Relaxed structures from a DFT study of an adlayer of OH on Si-terminated MnP-type RhSi(011) (axes b < a < c)

They can include metastable forms and reference structures, such as a clean host or a free molecule. Learned potentials proposed many of the starting structures, and made any amorphous part.

A slab (H20O20Rh48Si48), relaxed in rev-vdW-DF2 with the first 48 atoms held:
136
Lattice="13.2151 0 0 -5.5688 11.9845 0 0 0 22.5" pbc="T T F"
Si 12.645 1.027 6
Si 5.431 1.414 6
Si 7.949 4.023 6
Si 0.735 4.41 6
Si 3.253 7.019 6
Si 9.255 7.406 6
Si -1.443 10.016 6
Si 4.559 10.403 6
Rh 10.353 0.718 6.726
Rh 1.421 2.201 6.726
Rh 5.657 3.714 6.726
Rh 9.94 5.197 6.726
Rh 0.961 6.71 6.726
Rh 5.244 8.194 6.726
Rh -3.735 9.707 6.726
Rh 0.548 11.19 6.726
Rh 3.475 0.243 6.992
Rh 7.711 1.756 6.992
Rh -1.221 3.239 6.992
Rh 3.015 4.752 6.992
Rh 7.298 6.235 6.992
Rh -1.681 7.748 6.992
Rh 2.602 9.231 6.992
Rh 6.838 10.744 6.992
Si 3.701 2.543 7.718
Si 9.702 2.93 7.718
Si -0.995 5.539 7.718
Si 5.006 5.926 7.718
Si 7.524 8.535 7.718
Si 0.31 8.922 7.718
Si 2.828 11.531 7.718
Si -4.386 11.918 7.718
Si 0.161 2.173 8.795
Si 6.162 2.559 8.795
Si 8.68 5.169 8.795
Si 1.466 5.556 8.795
Si 3.984 8.165 8.795
Si -3.23 8.552 8.795
Si -0.712 11.161 8.795
Si 5.289 11.548 8.795
Rh 6.848 0.35 9.521
Rh 11.084 1.863 9.521
Rh 2.152 3.346 9.521
Rh 6.388 4.859 9.521
Rh -2.544 6.343 9.521
Rh 1.692 7.856 9.521
Rh 5.975 9.339 9.521
Rh -3.004 10.852 9.521
Rh 4.233 1.412 9.749
Rh 7.541 11.866 9.74
Rh 8.453 2.954 9.798
Rh -0.477 4.374 9.78
Rh 3.731 5.897 9.751
Rh 8.059 7.404 9.81
Rh -0.963 8.901 9.753
Rh 3.35 10.375 9.793
Si 1.916 1.073 10.404
Si 9.086 0.74 10.46
Si 4.397 3.736 10.524
Si 10.487 4.085 10.533
Si -0.259 6.716 10.476
Si 5.753 7.052 10.538
Si 8.252 9.692 10.523
Si 1.063 10.035 10.595
Si 5.549 0.276 11.54
Si 4.717 9.259 11.543
Si 11.597 0.664 11.605
Si 0.815 3.373 11.613
Si 6.9 3.689 11.611
Si 9.421 6.287 11.614
Si 2.342 6.732 11.612
Si -2.385 9.691 11.642
Rh 3.225 0.056 12.103
Rh 7.515 1.362 12.195
Rh 11.669 2.87 12.25
Rh -1.737 7.379 12.229
Rh 6.793 10.467 12.221
Rh 2.8 4.366 12.276
Rh 7.086 5.981 12.254
Rh 2.397 8.928 12.341
Rh 4.124 11.473 12.276
Rh 0.643 1.08 12.352
Rh 4.907 2.43 12.356
Rh 9.156 4.109 12.411
Rh 0.415 5.731 12.392
Rh 8.874 8.46 12.49
Rh 4.68 7.182 12.554
Rh -0.148 10.165 12.588
Si 2.633 2.088 13.223
Si -4.214 10.953 13.227
Si 0.466 7.903 13.645
Si 6.787 7.992 13.686
O -0.885 4.441 13.917
Si 1.049 11.8 13.884
Si 10.265 2.042 13.985
O 8.548 2.352 14.069
Si -1.845 5.877 14.083
O 10.13 0.367 14.24
O 5.391 3.425 14.193
Si 6.113 4.991 14.18
O 6.134 9.517 14.204
O 2.541 4.921 14.305
O 3.271 9.138 14.285
H 5.138 9.475 14.289
O 9.832 5.161 14.352
O -3.33 8.448 14.44
O -0.553 8.968 14.544
H 3.867 5.453 14.593
O 4.799 5.938 14.587
H -1.529 8.742 14.588
H 9.255 0.092 14.693
H 4.698 0.648 14.701
H 8.154 3.036 14.668
H -0.758 3.935 14.748
H 2.664 10.376 14.698
H 5.695 2.735 14.827
H 1.713 6.35 14.77
O 2.567 2.207 14.904
H 2.419 4.118 14.854
H 2.864 8.449 14.855
O -3.998 10.908 14.861
O 2.272 11.34 14.9
O 5.643 0.676 14.952
O 1.221 7.203 14.983
H 9.395 7.792 14.974
H 9.928 4.518 15.095
H -3.723 9.954 15.059
O 7.263 7.448 15.227
H 2.097 1.457 15.32
O 7.179 4.632 15.426
O 10.779 2.713 15.454
O -1.503 6.325 15.642
H 7.692 5.434 15.656
H -0.609 6.695 15.797
H 6.95 8.03 15.943
H 10.644 2.168 16.249

A slab (H20O20Rh48Si48), relaxed in rev-vdW-DF2 with the first 48 atoms held:
136
Lattice="13.2151 0 0 -5.5688 11.9845 0 0 0 22.5" pbc="T T F"
Si 12.645 1.027 6
Si 5.431 1.414 6
Si 7.949 4.023 6
Si 0.735 4.41 6
Si 3.253 7.019 6
Si 9.255 7.406 6
Si -1.443 10.016 6
Si 4.559 10.403 6
Rh 10.353 0.718 6.726
Rh 1.421 2.201 6.726
Rh 5.657 3.714 6.726
Rh 9.94 5.197 6.726
Rh 0.961 6.71 6.726
Rh 5.244 8.194 6.726
Rh -3.735 9.707 6.726
Rh 0.548 11.19 6.726
Rh 3.475 0.243 6.992
Rh 7.711 1.756 6.992
Rh -1.221 3.239 6.992
Rh 3.015 4.752 6.992
Rh 7.298 6.235 6.992
Rh -1.681 7.748 6.992
Rh 2.602 9.231 6.992
Rh 6.838 10.744 6.992
Si 3.701 2.543 7.718
Si 9.702 2.93 7.718
Si -0.995 5.539 7.718
Si 5.006 5.926 7.718
Si 7.524 8.535 7.718
Si 0.31 8.922 7.718
Si 2.828 11.531 7.718
Si -4.386 11.918 7.718
Si 0.161 2.173 8.795
Si 6.162 2.559 8.795
Si 8.68 5.169 8.795
Si 1.466 5.556 8.795
Si 3.984 8.165 8.795
Si -3.23 8.552 8.795
Si -0.712 11.161 8.795
Si 5.289 11.548 8.795
Rh 6.848 0.35 9.521
Rh 11.084 1.863 9.521
Rh 2.152 3.346 9.521
Rh 6.388 4.859 9.521
Rh -2.544 6.343 9.521
Rh 1.692 7.856 9.521
Rh 5.975 9.339 9.521
Rh -3.004 10.852 9.521
Rh -0.968 8.901 9.749
Rh 7.556 11.895 9.746
Rh 4.228 1.381 9.836
Rh 8.458 2.944 9.752
Rh -0.478 4.367 9.756
Rh 3.739 5.913 9.751
Rh 8.027 7.373 9.751
Rh 3.338 10.36 9.77
Si 9.152 0.704 10.477
Si 1.934 1.042 10.54
Si 4.403 3.739 10.491
Si 10.477 4.09 10.5
Si -0.311 6.716 10.459
Si 8.232 9.711 10.484
Si 1.073 10.05 10.549
Si 5.691 7.112 10.612
Si 2.188 6.643 11.54
Si 5.657 0.322 11.598
Si 11.659 0.747 11.604
Si 0.827 3.322 11.619
Si 6.926 3.759 11.588
Si 9.404 6.352 11.61
Si 4.767 9.459 11.58
Si -2.317 9.727 11.652
Rh 7.68 1.506 12.152
Rh 11.766 2.992 12.168
Rh 2.822 4.425 12.204
Rh 7.097 6.066 12.224
Rh 2.423 8.778 12.249
Rh 6.741 10.513 12.203
Rh 5.001 2.494 12.341
Rh -1.787 7.428 12.284
Rh 9.116 4.036 12.377
Rh 0.253 5.626 12.354
Rh 8.805 8.594 12.417
Rh 3.395 0.003 12.531
Rh 0.805 1.144 12.503
Rh 4.181 11.76 12.483
Rh 0.03 10.176 12.574
Rh 4.785 7.448 12.809
Si 2.735 2.268 13.243
Si 0.343 7.84 13.611
Si 9.542 1.891 13.732
Si 6.815 8.288 13.693
Si -3.745 10.483 13.692
Si 1.58 11.691 13.71
O 3.357 8.543 14.147
O 11.161 2.381 14.159
O 5.594 3.472 14.209
O 2.653 5.033 14.244
Si 6.207 5.083 14.167
O 9.75 4.925 14.251
Si -2.377 6.256 14.312
O 6.285 9.879 14.336
H 3.061 10.014 14.432
O 2.987 11.027 14.358
O -4.797 11.621 14.399
H 3.936 5.553 14.538
H 5.317 9.954 14.466
O 3.898 0.179 14.62
O 4.893 6.005 14.623
H 1.691 6.199 14.591
O -0.223 9.098 14.633
H 2.796 7.955 14.704
H -1.193 9.255 14.742
H 7.551 11.247 14.679
H 11.176 3.144 14.781
H 2.53 4.252 14.827
H 8.926 4.95 14.825
H 5.407 0.393 14.918
O 2.867 2.48 14.904
H 4.899 3.292 14.882
O 1.128 7.015 14.855
O 6.426 0.388 15.019
O -2.912 9.866 15.023
O -1.18 5.45 15.134
H -1.895 11.335 15.096
H 3.148 1.561 15.215
H -3.019 8.886 15.221
O 8.923 2.002 15.257
H -0.349 5.945 15.313
O 7.359 7.775 15.258
H 7.991 1.719 15.38
O -3.142 7.264 15.427
H 9.087 7.335 15.35
O 7.29 5.035 15.454
H 7.326 5.938 15.839
H 7.115 8.419 15.95

A slab (H20O20Rh48Si48), relaxed in rev-vdW-DF2 with the first 48 atoms held:
136
Lattice="13.2151 0 0 -5.5688 11.9845 0 0 0 22.5" pbc="T T F"
Si 12.645 1.027 6
Si 5.431 1.414 6
Si 7.949 4.023 6
Si 0.735 4.41 6
Si 3.253 7.019 6
Si 9.255 7.406 6
Si -1.443 10.016 6
Si 4.559 10.403 6
Rh 10.353 0.718 6.726
Rh 1.421 2.201 6.726
Rh 5.657 3.714 6.726
Rh 9.94 5.197 6.726
Rh 0.961 6.71 6.726
Rh 5.244 8.194 6.726
Rh -3.735 9.707 6.726
Rh 0.548 11.19 6.726
Rh 3.475 0.243 6.992
Rh 7.711 1.756 6.992
Rh -1.221 3.239 6.992
Rh 3.015 4.752 6.992
Rh 7.298 6.235 6.992
Rh -1.681 7.748 6.992
Rh 2.602 9.231 6.992
Rh 6.838 10.744 6.992
Si 3.701 2.543 7.718
Si 9.702 2.93 7.718
Si -0.995 5.539 7.718
Si 5.006 5.926 7.718
Si 7.524 8.535 7.718
Si 0.31 8.922 7.718
Si 2.828 11.531 7.718
Si -4.386 11.918 7.718
Si 0.161 2.173 8.795
Si 6.162 2.559 8.795
Si 8.68 5.169 8.795
Si 1.466 5.556 8.795
Si 3.984 8.165 8.795
Si -3.23 8.552 8.795
Si -0.712 11.161 8.795
Si 5.289 11.548 8.795
Rh 6.848 0.35 9.521
Rh 11.084 1.863 9.521
Rh 2.152 3.346 9.521
Rh 6.388 4.859 9.521
Rh -2.544 6.343 9.521
Rh 1.692 7.856 9.521
Rh 5.975 9.339 9.521
Rh -3.004 10.852 9.521
Rh 3.734 5.91 9.748
Rh 7.553 11.883 9.746
Rh 4.239 1.408 9.75
Rh 8.459 2.959 9.778
Rh -0.473 4.376 9.795
Rh 8.032 7.379 9.772
Rh -0.976 8.882 9.752
Rh 3.359 10.378 9.796
Si 1.934 1.074 10.44
Si 9.113 0.736 10.46
Si 4.404 3.727 10.508
Si -0.296 6.723 10.525
Si 8.244 9.69 10.47
Si 1.066 10.021 10.508
Si 10.496 4.073 10.56
Si 5.718 7.049 10.596
Si 4.799 9.302 11.543
Si 5.585 0.289 11.606
Si 11.658 0.691 11.626
Si 0.858 3.357 11.615
Si 6.916 3.732 11.605
Si 9.369 6.266 11.579
Si 2.28 6.739 11.59
Si -2.366 9.735 11.611
Rh 3.27 0.066 12.127
Rh 7.586 1.404 12.141
Rh 2.815 4.47 12.2
Rh 6.814 10.507 12.203
Rh 11.687 2.861 12.297
Rh 7.064 6.011 12.265
Rh -1.88 7.36 12.321
Rh 4.116 11.433 12.321
Rh 0.714 1.096 12.421
Rh 4.936 2.452 12.364
Rh 9.166 4.125 12.437
Rh 0.342 5.722 12.442
Rh 8.863 8.518 12.401
Rh 2.484 8.982 12.411
Rh -0.097 10.083 12.474
Rh 4.724 7.331 12.74
Si -4.148 10.899 13.226
Si 1.838 11.245 13.239
Si 2.742 2.013 13.396
Si 0.738 7.815 13.664
Si 6.891 8.076 13.707
Si 10.26 2.03 14.039
O 8.555 2.353 14.002
O -0.745 4.264 13.954
Si -1.622 5.714 14.104
O 5.438 3.409 14.201
O 2.621 4.951 14.241
Si 6.13 5.003 14.2
O -2.968 8.173 14.152
O 3.7 8.717 14.169
O 6.285 9.62 14.229
O 10.196 0.334 14.303
H 5.296 9.557 14.35
O 10 5.146 14.36
H 3.877 5.485 14.55
O -0.315 8.908 14.475
O 4.836 5.949 14.644
H -1.263 8.63 14.595
H 8.099 2.838 14.73
H -0.303 3.68 14.678
H 2.586 4.064 14.712
H -3.417 7.471 14.667
H 4.688 3.228 14.825
H 1.898 6.256 14.811
H 3.174 8.185 14.809
H 9.47 0.071 14.922
O 2.762 2.451 14.938
O -3.948 10.726 14.86
O 1.972 11.472 14.897
O 1.458 7.148 15.03
H 0.016 1.682 15.132
H 10.022 4.462 15.082
H -3.592 9.831 15.063
O 7.46 7.541 15.213
O 7.209 4.71 15.436
H 1.401 10.909 15.451
O 0.213 2.512 15.615
H 1.231 2.522 15.557
O 10.508 2.701 15.559
H 7.711 5.524 15.643
O -1.264 6.273 15.618
H -0.338 6.564 15.767
H 11.408 2.674 15.941
H 7.259 8.167 15.934

A slab (H21O21Rh48Si48), relaxed in rev-vdW-DF2 with the first 48 atoms held:
138
Lattice="13.2151 0 0 -5.5688 11.9845 0 0 0 22.5" pbc="T T F"
Si 12.645 1.027 6
Si 5.431 1.414 6
Si 7.949 4.023 6
Si 0.735 4.41 6
Si 3.253 7.019 6
Si 9.255 7.406 6
Si -1.443 10.016 6
Si 4.559 10.403 6
Rh 10.353 0.718 6.726
Rh 1.421 2.201 6.726
Rh 5.657 3.714 6.726
Rh 9.94 5.197 6.726
Rh 0.961 6.71 6.726
Rh 5.244 8.194 6.726
Rh -3.735 9.707 6.726
Rh 0.548 11.19 6.726
Rh 3.475 0.243 6.992
Rh 7.711 1.756 6.992
Rh -1.221 3.239 6.992
Rh 3.015 4.752 6.992
Rh 7.298 6.235 6.992
Rh -1.681 7.748 6.992
Rh 2.602 9.231 6.992
Rh 6.838 10.744 6.992
Si 3.701 2.543 7.718
Si 9.702 2.93 7.718
Si -0.995 5.539 7.718
Si 5.006 5.926 7.718
Si 7.524 8.535 7.718
Si 0.31 8.922 7.718
Si 2.828 11.531 7.718
Si -4.386 11.918 7.718
Si 0.161 2.173 8.795
Si 6.162 2.559 8.795
Si 8.68 5.169 8.795
Si 1.466 5.556 8.795
Si 3.984 8.165 8.795
Si -3.23 8.552 8.795
Si -0.712 11.161 8.795
Si 5.289 11.548 8.795
Rh 6.848 0.35 9.521
Rh 11.084 1.863 9.521
Rh 2.152 3.346 9.521
Rh 6.388 4.859 9.521
Rh -2.544 6.343 9.521
Rh 1.692 7.856 9.521
Rh 5.975 9.339 9.521
Rh -3.004 10.852 9.521
Rh 8.439 2.927 9.732
Rh 8.034 7.365 9.741
Rh 7.547 11.88 9.742
Rh 4.227 1.414 9.78
Rh -0.487 4.365 9.78
Rh 3.727 5.898 9.757
Rh -0.956 8.888 9.757
Rh 3.349 10.386 9.795
Si 9.1 0.752 10.458
Si 1.902 1.087 10.475
Si 4.394 3.738 10.531
Si 10.459 4.1 10.543
Si -0.25 6.696 10.495
Si 8.241 9.702 10.48
Si 5.728 7.068 10.557
Si 1.068 10.054 10.579
Si 4.773 9.337 11.536
Si 5.562 0.305 11.555
Si 11.637 0.7 11.606
Si 6.984 3.714 11.616
Si 9.4 6.297 11.629
Si 2.307 6.706 11.609
Si -2.289 9.691 11.648
Si 0.768 3.329 11.673
Rh 3.243 0.029 12.181
Rh 7.522 1.389 12.164
Rh 11.662 2.902 12.243
Rh 7.127 6.042 12.233
Rh -1.85 7.417 12.184
Rh 6.707 10.445 12.179
Rh 2.779 4.353 12.277
Rh 2.461 8.946 12.325
Rh 4.107 11.543 12.306
Rh 0.713 1.104 12.444
Rh 4.952 2.479 12.387
Rh 9.191 4.113 12.437
Rh 8.858 8.65 12.403
Rh 0.325 5.794 12.482
Rh -0.049 10.22 12.601
Rh 4.772 7.307 12.652
Si 2.705 2.085 13.285
Si 0.865 7.766 13.662
Si 6.872 8.16 13.658
Si -3.69 10.682 13.68
Si 1.134 11.905 13.913
H -1.07 4.169 14.079
O 10.102 0.538 14.169
Si 10.464 2.219 14.159
O 5.568 3.486 14.221
Si 6.275 5.059 14.198
O 3.427 9.184 14.225
O 2.726 4.903 14.316
O 6.19 9.646 14.302
O 8.882 2.815 14.364
O -0.23 8.832 14.438
H 5.188 9.586 14.369
O -4.952 11.588 14.415
O -2.296 7.053 14.524
O -0.639 4.922 14.581
H 4.014 5.46 14.561
O 4.933 5.993 14.554
H -1.114 8.421 14.613
H 7.433 11.092 14.607
H 9.302 0.276 14.727
H 4.772 0.817 14.669
H -3.224 7.31 14.721
H 2.727 10.483 14.73
H 5.944 2.803 14.819
H 2.051 6.26 14.839
H 3.074 8.491 14.831
H 2.596 4.111 14.882
O 5.681 0.685 15.007
O 2.676 2.234 14.967
H 8.563 3.502 15.005
O 1.642 7.174 15.033
H -1.889 10.313 15.024
O 2.3 11.383 14.974
O 7.636 7.641 15.102
O -2.858 10.229 15.064
H 2.101 1.581 15.407
O 7.311 4.815 15.486
Si -1.597 5.878 15.532
O 11.053 2.48 15.724
H 7.815 5.619 15.723
H 11.986 2.245 15.858
H 7.489 8.25 15.852
O 10.367 5.103 16.219
H 0.253 6.881 16.284
H 10.535 4.138 16.35
O -0.64 6.612 16.608

A slab (H21O21Rh48Si48), relaxed in rev-vdW-DF2 with the first 48 atoms held:
138
Lattice="13.2151 0 0 -5.5688 11.9845 0 0 0 22.5" pbc="T T F"
Si 12.645 1.027 6
Si 5.431 1.414 6
Si 7.949 4.023 6
Si 0.735 4.41 6
Si 3.253 7.019 6
Si 9.255 7.406 6
Si -1.443 10.016 6
Si 4.559 10.403 6
Rh 10.353 0.718 6.726
Rh 1.421 2.201 6.726
Rh 5.657 3.714 6.726
Rh 9.94 5.197 6.726
Rh 0.961 6.71 6.726
Rh 5.244 8.194 6.726
Rh -3.735 9.707 6.726
Rh 0.548 11.19 6.726
Rh 3.475 0.243 6.992
Rh 7.711 1.756 6.992
Rh -1.221 3.239 6.992
Rh 3.015 4.752 6.992
Rh 7.298 6.235 6.992
Rh -1.681 7.748 6.992
Rh 2.602 9.231 6.992
Rh 6.838 10.744 6.992
Si 3.701 2.543 7.718
Si 9.702 2.93 7.718
Si -0.995 5.539 7.718
Si 5.006 5.926 7.718
Si 7.524 8.535 7.718
Si 0.31 8.922 7.718
Si 2.828 11.531 7.718
Si -4.386 11.918 7.718
Si 0.161 2.173 8.795
Si 6.162 2.559 8.795
Si 8.68 5.169 8.795
Si 1.466 5.556 8.795
Si 3.984 8.165 8.795
Si -3.23 8.552 8.795
Si -0.712 11.161 8.795
Si 5.289 11.548 8.795
Rh 6.848 0.35 9.521
Rh 11.084 1.863 9.521
Rh 2.152 3.346 9.521
Rh 6.388 4.859 9.521
Rh -2.544 6.343 9.521
Rh 1.692 7.856 9.521
Rh 5.975 9.339 9.521
Rh -3.004 10.852 9.521
Rh -0.965 8.901 9.747
Rh 7.556 11.892 9.748
Rh 4.225 1.389 9.812
Rh 8.463 2.955 9.826
Rh -0.47 4.372 9.76
Rh 3.733 5.927 9.752
Rh 8.027 7.373 9.758
Rh 3.355 10.384 9.775
Si 9.101 0.739 10.512
Si 1.937 1.048 10.531
Si 4.394 3.76 10.474
Si 10.505 4.103 10.512
Si -0.306 6.718 10.467
Si 8.231 9.709 10.494
Si 1.092 10.033 10.513
Si 5.706 7.097 10.61
Si 5.643 0.302 11.538
Si 11.71 0.773 11.608
Si 0.845 3.338 11.631
Si 6.982 3.778 11.604
Si 9.408 6.359 11.606
Si 2.2 6.711 11.579
Si 4.803 9.427 11.567
Si -2.322 9.729 11.646
Rh 7.534 1.479 12.177
Rh 11.796 2.993 12.183
Rh 2.827 4.45 12.211
Rh 7.109 6.068 12.245
Rh 6.724 10.551 12.202
Rh 4.999 2.528 12.296
Rh -1.791 7.435 12.282
Rh 2.52 8.93 12.277
Rh 9.207 4.138 12.395
Rh 0.268 5.654 12.368
Rh 8.816 8.627 12.442
Rh 3.445 0.019 12.502
Rh 0.842 1.144 12.509
Rh 0.026 10.122 12.511
Rh 4.098 11.659 12.465
Rh 4.807 7.439 12.811
Si 2.767 2.268 13.236
Si 0.36 7.862 13.608
Si 1.897 11.223 13.639
Si 6.829 8.285 13.71
Si -3.699 10.544 13.703
O 6.774 0.696 14.228
Si 9.998 1.242 14.223
O 11.346 2.302 14.205
O 5.602 3.47 14.194
Si 6.224 5.08 14.183
O 3.468 8.477 14.179
O 2.648 5.028 14.261
O 9.852 4.966 14.261
O 6.322 9.879 14.327
H 5.738 0.57 14.378
Si -2.329 6.336 14.352
O -4.779 11.65 14.417
O 4.258 0.25 14.513
O 8.821 2.416 14.486
H 5.365 9.976 14.517
H 3.956 5.542 14.565
H 1.709 6.212 14.587
H 2.88 7.83 14.636
H 7.934 2.042 14.71
O 4.907 5.988 14.652
O -0.252 9.075 14.65
H -1.222 9.264 14.704
H 7.576 11.263 14.703
H 11.241 3.083 14.792
H 4.864 3.303 14.828
H 2.517 4.251 14.844
H 9.04 4.928 14.842
O 1.19 7.061 14.84
O 2.967 2.452 14.897
H 2.92 9.786 14.961
O -2.826 9.956 15.02
H -1.472 11.403 15.005
O 2.48 10.676 15.108
H 3.352 1.565 15.179
O -1.133 5.584 15.222
H 9.091 7.393 15.341
O 7.354 7.763 15.276
H -2.994 8.998 15.269
H -0.304 6.085 15.393
O -3.139 7.336 15.441
O 7.313 5.013 15.461
O 10.236 0.347 15.594
H 3.899 11.729 15.748
H 7.359 5.911 15.855
H 7.108 8.404 15.97

A slab (H21O21Rh48Si48), relaxed in rev-vdW-DF2 with the first 48 atoms held:
138
Lattice="13.2151 0 0 -5.5688 11.9845 0 0 0 22.5" pbc="T T F"
Si 12.645 1.027 6
Si 5.431 1.414 6
Si 7.949 4.023 6
Si 0.735 4.41 6
Si 3.253 7.019 6
Si 9.255 7.406 6
Si -1.443 10.016 6
Si 4.559 10.403 6
Rh 10.353 0.718 6.726
Rh 1.421 2.201 6.726
Rh 5.657 3.714 6.726
Rh 9.94 5.197 6.726
Rh 0.961 6.71 6.726
Rh 5.244 8.194 6.726
Rh -3.735 9.707 6.726
Rh 0.548 11.19 6.726
Rh 3.475 0.243 6.992
Rh 7.711 1.756 6.992
Rh -1.221 3.239 6.992
Rh 3.015 4.752 6.992
Rh 7.298 6.235 6.992
Rh -1.681 7.748 6.992
Rh 2.602 9.231 6.992
Rh 6.838 10.744 6.992
Si 3.701 2.543 7.718
Si 9.702 2.93 7.718
Si -0.995 5.539 7.718
Si 5.006 5.926 7.718
Si 7.524 8.535 7.718
Si 0.31 8.922 7.718
Si 2.828 11.531 7.718
Si -4.386 11.918 7.718
Si 0.161 2.173 8.795
Si 6.162 2.559 8.795
Si 8.68 5.169 8.795
Si 1.466 5.556 8.795
Si 3.984 8.165 8.795
Si -3.23 8.552 8.795
Si -0.712 11.161 8.795
Si 5.289 11.548 8.795
Rh 6.848 0.35 9.521
Rh 11.084 1.863 9.521
Rh 2.152 3.346 9.521
Rh 6.388 4.859 9.521
Rh -2.544 6.343 9.521
Rh 1.692 7.856 9.521
Rh 5.975 9.339 9.521
Rh -3.004 10.852 9.521
Rh 8.441 2.928 9.737
Rh 8.036 7.361 9.739
Rh 7.55 11.883 9.749
Rh 4.222 1.414 9.783
Rh -0.485 4.367 9.783
Rh 3.727 5.897 9.762
Rh -0.957 8.889 9.757
Rh 3.348 10.385 9.789
Si 9.106 0.751 10.451
Si 1.896 1.089 10.489
Si 4.387 3.742 10.533
Si 10.458 4.101 10.543
Si -0.253 6.704 10.485
Si 5.744 7.062 10.533
Si 8.244 9.704 10.476
Si 1.058 10.067 10.588
Si 5.54 0.32 11.547
Si 4.759 9.321 11.533
Si 11.645 0.705 11.611
Si 6.997 3.711 11.624
Si 9.399 6.287 11.63
Si 2.339 6.725 11.623
Si 0.772 3.338 11.668
Si -2.274 9.672 11.659
Rh 7.507 1.384 12.147
Rh 3.222 0.013 12.186
Rh 11.672 2.911 12.243
Rh -1.842 7.407 12.201
Rh 6.696 10.438 12.167
Rh 2.762 4.358 12.29
Rh 7.115 6.047 12.252
Rh 2.457 8.985 12.31
Rh 4.106 11.55 12.299
Rh 4.954 2.492 12.377
Rh 9.193 4.101 12.445
Rh 8.841 8.618 12.387
Rh 0.726 1.133 12.477
Rh 0.346 5.818 12.465
Rh 4.721 7.253 12.581
Rh -0.038 10.275 12.628
Si 2.747 2.048 13.335
Si 0.841 7.806 13.648
Si 6.835 8.149 13.644
Si -3.699 10.605 13.662
Si 6.643 0.032 13.961
O 10.06 0.575 14.149
H -0.888 4.112 14.113
Si 10.522 2.23 14.18
O 5.539 3.501 14.23
Si 6.227 5.075 14.205
O 3.381 9.319 14.216
H 5.132 9.598 14.319
O 6.141 9.643 14.259
O 8.994 2.927 14.447
O 2.564 4.749 14.39
O -4.917 11.535 14.429
O -2.223 6.902 14.468
O -0.147 8.933 14.46
O -0.463 4.854 14.645
O 4.849 5.981 14.579
H 7.465 11.048 14.626
H 9.252 0.332 14.706
H 1.645 4.542 14.66
H 4.013 5.453 14.738
H -3.126 7.198 14.704
H -1.096 8.787 14.679
H 2.682 10.572 14.721
H 5.946 2.802 14.794
H 2.133 6.373 14.813
H 3.054 8.611 14.817
H 4.726 0.952 14.878
O 2.874 2.099 14.996
O 1.683 7.25 15.011
O -2.838 9.938 14.959
O 2.256 11.474 14.989
O 5.676 0.821 15.077
H 8.738 3.614 15.107
O 7.533 7.657 15.128
H 3.025 3.036 15.27
O 7.25 4.895 15.509
Si -1.476 5.828 15.537
O 11.193 2.399 15.722
H 7.669 5.752 15.733
H -2.734 10.528 15.729
H 12.11 2.086 15.811
H 7.361 8.288 15.852
O 10.533 5.013 16.261
H 0.307 6.962 16.268
H 10.737 4.058 16.401
O -0.561 6.633 16.6
